Relaxed crystal structures

Hf2Nb2Te (P4/nmm), relaxed in r2SCAN+rVV10:
{"group": "P4/nmm", "origin": 2, "cell": {"a": 3.589, "c": 16.928}, "sites": [["Nb", "2c", 0.25, 0.25, 0.0459], ["Nb", "2c", 0.25, 0.25, 0.8728], ["Hf", "2c", 0.25, 0.25, 0.2236], ["Hf", "2c", 0.25, 0.25, 0.6714], ["Te", "2c", 0.25, 0.25, 0.4084]]}

Ti2Nb2Te (P4/nmm), relaxed in r2SCAN+rVV10:
{"group": "P4/nmm", "origin": 2, "cell": {"a": 3.438, "c": 16.724}, "sites": [["Nb", "2c", 0.25, 0.25, 0.0479], ["Nb", "2c", 0.25, 0.25, 0.8613], ["Ti", "2c", 0.25, 0.25, 0.2298], ["Ti", "2c", 0.25, 0.25, 0.6756], ["Te", "2c", 0.25, 0.25, 0.4037]]}

Nb7HTe2 (Imm2), relaxed in r2SCAN+rVV10:
{"group": "Imm2", "cell": {"a": 3.455, "b": 3.422, "c": 31.462}, "sites": [["Nb", "2a", 0, 0, 0], ["Nb", "2a", 0, 0, 0.1056], ["Nb", "2a", 0, 0, 0.8998], ["Nb", "2a", 0, 0, 0.5513], ["Nb", "2a", 0, 0, 0.4496], ["Nb", "2a", 0, 0, 0.6554], ["Nb", "2a", 0, 0, 0.3504], ["Te", "2a", 0, 0, 0.2022], ["Te", "2a", 0, 0, 0.8031], ["H", "2b", 0, 0.5, 0.0761]]}

Ti2Nb2Te (P4/nmm), relaxed in r2SCAN+rVV10:
{"group": "P4/nmm", "origin": 2, "cell": {"a": 3.478, "c": 16.381}, "sites": [["Nb", "2c", 0.25, 0.25, 0.0434], ["Ti", "2c", 0.25, 0.25, 0.8656], ["Nb", "2c", 0.25, 0.25, 0.2231], ["Ti", "2c", 0.25, 0.25, 0.6806], ["Te", "2c", 0.25, 0.25, 0.4029]]}

Nb2Pb2Te (P4/nmm), relaxed in r2SCAN+rVV10:
{"group": "P4/nmm", "origin": 2, "cell": {"a": 3.459, "c": 21.133}, "sites": [["Nb", "2c", 0.25, 0.25, 0.0359], ["Nb", "2c", 0.25, 0.25, 0.8897], ["Te", "2c", 0.25, 0.25, 0.1807], ["Pb", "2c", 0.25, 0.25, 0.6756], ["Pb", "2c", 0.25, 0.25, 0.4366]]}

Nb3Pb4BiTe2 (P4/mmm), relaxed in r2SCAN+rVV10:
{"group": "P4/mmm", "cell": {"a": 3.476, "c": 22.192}, "sites": [["Nb", "1a", 0, 0, 0], ["Nb", "2h", 0.5, 0.5, 0.0681], ["Te", "2g", 0, 0, 0.1359], ["Pb", "2h", 0.5, 0.5, 0.2739], ["Pb", "2g", 0, 0, 0.3804], ["Bi", "1d", 0.5, 0.5, 0.5]]}

Nb2MoPb5Te2 (P4/mmm), relaxed in r2SCAN+rVV10:
{"group": "P4/mmm", "cell": {"a": 3.477, "c": 21.716}, "sites": [["Mo", "1a", 0, 0, 0], ["Nb", "2h", 0.5, 0.5, 0.0653], ["Te", "2g", 0, 0, 0.1355], ["Pb", "2h", 0.5, 0.5, 0.2748], ["Pb", "2g", 0, 0, 0.3824], ["Pb", "1d", 0.5, 0.5, 0.5]]}

Nb2VPb5Te2 (P4/mmm), relaxed in r2SCAN+rVV10:
{"group": "P4/mmm", "cell": {"a": 3.456, "c": 21.713}, "sites": [["V", "1a", 0, 0, 0], ["Nb", "2h", 0.5, 0.5, 0.0655], ["Te", "2g", 0, 0, 0.1336], ["Pb", "2h", 0.5, 0.5, 0.2723], ["Pb", "2g", 0, 0, 0.3811], ["Pb", "1d", 0.5, 0.5, 0.5]]}

Nb5TlPb2Te2 (P4/mmm), relaxed in r2SCAN+rVV10:
{"group": "P4/mmm", "cell": {"a": 3.429, "c": 20.052}, "sites": [["Nb", "1a", 0, 0, 0], ["Nb", "2h", 0.5, 0.5, 0.0789], ["Nb", "2g", 0, 0, 0.1571], ["Te", "2h", 0.5, 0.5, 0.2323], ["Pb", "2g", 0, 0, 0.3778], ["Tl", "1d", 0.5, 0.5, 0.5]]}

Nb5TlPb2Te2 (P4/mmm), relaxed in rev-vdW-DF2:
{"group": "P4/mmm", "cell": {"a": 3.429, "c": 20.101}, "sites": [["Nb", "1a", 0, 0, 0], ["Nb", "2h", 0.5, 0.5, 0.0785], ["Nb", "2g", 0, 0, 0.1558], ["Te", "2h", 0.5, 0.5, 0.2324], ["Pb", "2g", 0, 0, 0.3753], ["Tl", "1d", 0.5, 0.5, 0.5]]}
